Relaxed point defects in NiV2O6 (P-1)

Each is one defect in a periodic cell, named by the atoms that it adds and removes. Nearby atoms may have rearranged, and its site needn't be the most stable one. Unless it was free, the lattice is the bulk crystal's, which may come from another functional.

One O vacancy (Ni12O71V24, net moment 2 μB), relaxed in r2SCAN+U:
107
Lattice="9.5862 -0.0273 -0.0012 -0.5626 5.2613 8.5982 9.5208 -3.7492 17.1859" pbc="T T T"
O 4.147 0.861 1.679
O 9.038 0.85 1.732
O 6.368 0.432 3.345
O 3.878 0.048 4.426
O 8.731 0.13 4.406
V 7.259 1.014 4.552
V 2.654 1.243 4.853
O 1.067 2.638 5.002
O 5.918 2.622 5.012
Ni 9.614 -1.152 5.717
Ni 4.773 -1.148 5.71
O 6.425 0.179 5.986
O 11.155 0.154 6.098
O 3.53 2.023 6.402
O 8.299 1.957 6.392
V 5.068 2.743 6.542
V 9.804 2.691 6.547
O 8.654 -0.556 7.377
O 3.845 -0.529 7.39
V 7.239 0.338 7.657
V 11.963 0.273 7.696
O 5.901 2.014 7.912
O 10.671 1.997 7.937
O 6.32 -0.689 8.495
Ni 14.329 -1.892 8.574
O 11.105 -0.758 8.592
O 2.665 4.052 8.643
O 7.461 4.043 8.688
O 7.882 1.337 9.242
O 3.066 1.36 9.263
V 1.766 3.021 9.496
V 6.529 3 9.5
O 5.114 3.897 9.785
O 9.936 3.91 9.816
O 8.899 -1.008 10.288
O 13.704 -1.012 10.288
V 8.743 0.636 10.619
V 3.953 0.659 10.616
O 5.459 1.39 10.754
O 10.234 1.386 10.786
O 7.355 3.138 11.159
O 2.596 3.171 11.151
Ni 8.859 4.422 11.403
Ni 4.187 4.539 11.453
O 6.293 -1.431 11.946
O 11.087 -1.429 11.933
O 7.855 0.722 12.15
O 12.657 0.723 12.15
V 6.53 2.312 12.633
V 11.337 2.337 12.601
O 5.108 3.235 12.721
O 9.952 3.366 12.68
O 8.632 -1.76 13.041
O 13.416 -1.774 13.038
V 7.194 -0.848 13.148
V 11.985 -0.847 13.136
O 5.868 0.752 13.623
O 10.63 0.767 13.586
O 7.461 2.928 13.797
O 12.23 2.866 13.824
Ni 14.346 -3.053 14.297
Ni 9.553 -3.042 14.307
O 11.153 -1.685 14.587
O 15.953 -1.719 14.598
O 8.263 0.096 14.994
O 13.05 0.09 14.986
V 9.765 0.838 15.128
V 14.556 0.818 15.149
O 4.815 2.482 15.478
O 9.605 2.479 15.46
O 8.622 -2.417 15.969
O 13.416 -2.42 15.953
V 11.993 -1.524 16.237
V 16.785 -1.553 16.25
O 10.646 0.138 16.496
O 15.43 0.104 16.515
O 11.089 -2.558 17.086
O 15.883 -2.581 17.107
Ni 14.311 -3.76 17.168
O 7.394 2.168 17.237
O 12.194 2.183 17.24
Ni 8.961 3.349 17.176
O 7.861 -0.533 17.841
O 12.646 -0.517 17.816
V 6.485 1.141 18.089
V 11.293 1.143 18.079
O 9.857 2.009 18.373
O 14.656 2.01 18.375
V 8.736 -1.22 19.208
V 13.519 -1.235 19.178
O 10.225 -0.465 19.361
O 15.029 -0.499 19.358
O 7.332 1.323 19.741
O 12.113 1.323 19.738
Ni 13.722 2.647 20.032
Ni 8.937 2.662 20.032
O 12.577 -1.145 20.649
O 17.431 -1.149 20.725
V 11.286 0.464 21.174
V 16.092 0.456 21.173
O 9.859 1.39 21.301
O 14.648 1.359 21.296
O 12.204 1.012 22.383
O 16.988 1.028 22.385
O 9.576 0.614 24.061
O 14.419 0.632 24.061
Ni 8.968 1.507 25.771
